Relaxed structures: Fm-3m NaI(100) on Fm-3m KBr(100)

5 cells of NaI(100) on 5 of KBr(100), with [03-1] along [01-3]; the film is strained by +2.6% and +2.6% in the plane and −0.9% along its normal. The learned potential PET-MAD placed the film on the substrate, for up to three pairs of terminations. DFT then relaxed up to 6 Å on each side of the interface, with the rest of the substrate held and the rest of the film rigid, and the same atoms of each slab alone.

The interface (30 Br, 30 I, 30 K and 30 Na atoms), relaxed in r2SCAN+rVV10:
120
Lattice="4.6282 9.2563 0 -9.2563 4.6282 0 0 0 50.4" pbc="T T F"
K -2.313 2.314 7.343
Br -4.628 4.626 7.326
Br 0 4.626 7.326
K -6.941 6.942 7.343
K -2.313 6.942 7.343
K 2.315 6.942 7.343
Br -4.628 9.254 7.326
Br 0 9.254 7.326
Br 4.628 9.254 7.326
K -2.313 11.57 7.343
Br -2.319 2.313 10.607
K -9.245 4.636 10.596
K -4.617 4.636 10.596
K 0.012 4.636 10.596
Br -6.947 6.941 10.607
Br -2.319 6.941 10.607
Br 2.31 6.941 10.607
K -4.617 9.264 10.596
K 0.012 9.264 10.596
Br -2.319 11.569 10.607
Br 0 0 13.877
K -2.314 2.314 13.877
Br -4.628 4.628 13.877
Br 0 4.628 13.877
K -6.942 6.942 13.877
K -2.314 6.942 13.877
K 2.314 6.942 13.877
Br -4.628 9.256 13.877
Br 0 9.256 13.877
K -2.314 11.57 13.877
K 0 0 17.15
Br -2.314 2.314 17.15
K -4.628 4.628 17.15
K 0 4.628 17.15
Br -6.942 6.942 17.15
Br -2.314 6.942 17.15
Br 2.314 6.942 17.15
K -4.628 9.256 17.15
K 0 9.256 17.15
Br -2.314 11.57 17.15
K -2.322 2.316 20.419
Br -4.622 4.641 20.43
K -2.293 6.941 20.397
K 2.337 6.952 20.43
Br -4.644 9.236 20.427
Br 0.024 9.245 20.372
K -2.305 11.556 20.363
Br -9.24 4.649 20.453
Br 0.034 4.606 20.453
K -6.924 6.924 20.465
Br -2.292 11.519 23.53
Br -2.267 6.975 23.617
K 0.008 9.242 23.601
Br -2.391 2.324 23.694
K -9.207 4.636 23.706
K 0.001 4.586 23.668
K -4.601 4.652 23.686
Br 2.344 6.997 23.723
K -4.652 9.283 23.667
Br -6.906 6.901 23.965
Na -6.728 6.456 27.042
I -0.633 2.276 27.225
I -3.503 5.873 27.216
I 0.212 8.736 27.182
I -6.189 9.63 27.21
Na -3.826 2.668 27.258
Na 3.418 8.162 27.321
I -2.596 12.485 27.253
Na -0.275 5.534 27.432
Na -2.961 9.204 27.361
Na -0.659 2.236 30.382
I -3.919 2.695 30.417
Na -3.514 5.931 30.383
I -6.706 6.431 30.396
I 3.447 8.256 30.436
Na 0.236 8.748 30.408
I -2.99 9.185 30.448
Na -6.229 9.624 30.389
Na -2.539 12.472 30.378
I -0.229 5.507 30.468
I -0.686 2.254 33.588
Na -3.926 2.716 33.588
Na -0.223 5.493 33.588
I -3.463 5.956 33.588
Na -6.703 6.419 33.588
Na 3.479 8.27 33.588
I 0.24 8.733 33.588
Na -3 9.196 33.588
I -6.24 9.659 33.588
I -2.537 12.436 33.588
Na -0.686 2.254 36.751
I -3.926 2.716 36.751
I -0.223 5.493 36.751
Na -3.463 5.956 36.751
I -6.703 6.419 36.751
I 3.479 8.27 36.751
Na 0.24 8.733 36.751
I -3 9.196 36.751
Na -6.24 9.659 36.751
Na -2.537 12.436 36.751
I -0.682 2.254 39.881
Na -3.908 2.724 39.941
Na -0.206 5.501 39.941
I -3.458 5.957 39.881
Na -6.685 6.427 39.941
Na 3.497 8.278 39.941
I 0.244 8.733 39.881
Na -2.982 9.204 39.941
I -6.235 9.659 39.881
I -2.533 12.436 39.881
Na -0.675 2.256 42.96
Na -3.452 5.959 42.96
Na 0.251 8.736 42.96
Na -6.229 9.661 42.96
Na -2.526 12.438 42.96
I -3.916 2.716 43.119
I -0.213 5.493 43.119
I -6.692 6.418 43.119
I 3.49 8.27 43.119
I -2.99 9.195 43.119

The strained slab of Fm-3m NaI(100) alone (30 I and 30 Na atoms), relaxed in r2SCAN+rVV10:
60
Lattice="4.6282 9.2563 0 -9.2563 4.6282 0 0 0 30.24" pbc="T T F"
I -0.676 2.256 7.17
I -3.453 5.958 7.17
I 0.25 8.735 7.17
I -6.23 9.661 7.17
I -2.527 12.438 7.17
Na -3.916 2.72 7.33
Na -0.213 5.496 7.33
Na -6.693 6.422 7.33
Na 3.489 8.273 7.33
Na -2.99 9.199 7.33
Na -0.68 2.257 10.35
I -3.921 2.721 10.409
I -0.218 5.498 10.409
Na -3.457 5.96 10.35
I -6.698 6.423 10.409
I 3.484 8.274 10.409
Na 0.246 8.737 10.35
I -2.995 9.2 10.409
Na -6.234 9.662 10.35
Na -2.531 12.439 10.35
I -0.685 2.257 13.539
Na -3.925 2.72 13.539
Na -0.222 5.497 13.539
I -3.462 5.96 13.539
Na -6.702 6.422 13.539
Na 3.48 8.274 13.539
I 0.24 8.737 13.539
Na -2.999 9.199 13.539
I -6.239 9.662 13.539
I -2.537 12.439 13.539
Na -0.685 2.257 16.701
I -3.925 2.72 16.701
I -0.222 5.497 16.701
Na -3.462 5.96 16.701
I -6.702 6.422 16.701
I 3.48 8.274 16.701
Na 0.24 8.737 16.701
I -2.999 9.199 16.701
Na -6.239 9.662 16.701
Na -2.537 12.439 16.701
I -0.681 2.258 19.832
I -3.458 5.96 19.832
I 0.245 8.737 19.832
I -6.235 9.663 19.832
I -2.532 12.44 19.832
Na -3.907 2.728 19.892
Na -0.205 5.505 19.892
Na -6.684 6.43 19.892
Na 3.498 8.281 19.892
Na -2.982 9.207 19.892
Na -0.674 2.26 22.91
Na -3.451 5.962 22.91
Na 0.252 8.739 22.91
Na -6.228 9.665 22.91
Na -2.525 12.442 22.91
I -3.915 2.719 23.07
I -0.212 5.496 23.07
I -6.692 6.422 23.07
I 3.49 8.273 23.07
I -2.989 9.199 23.07
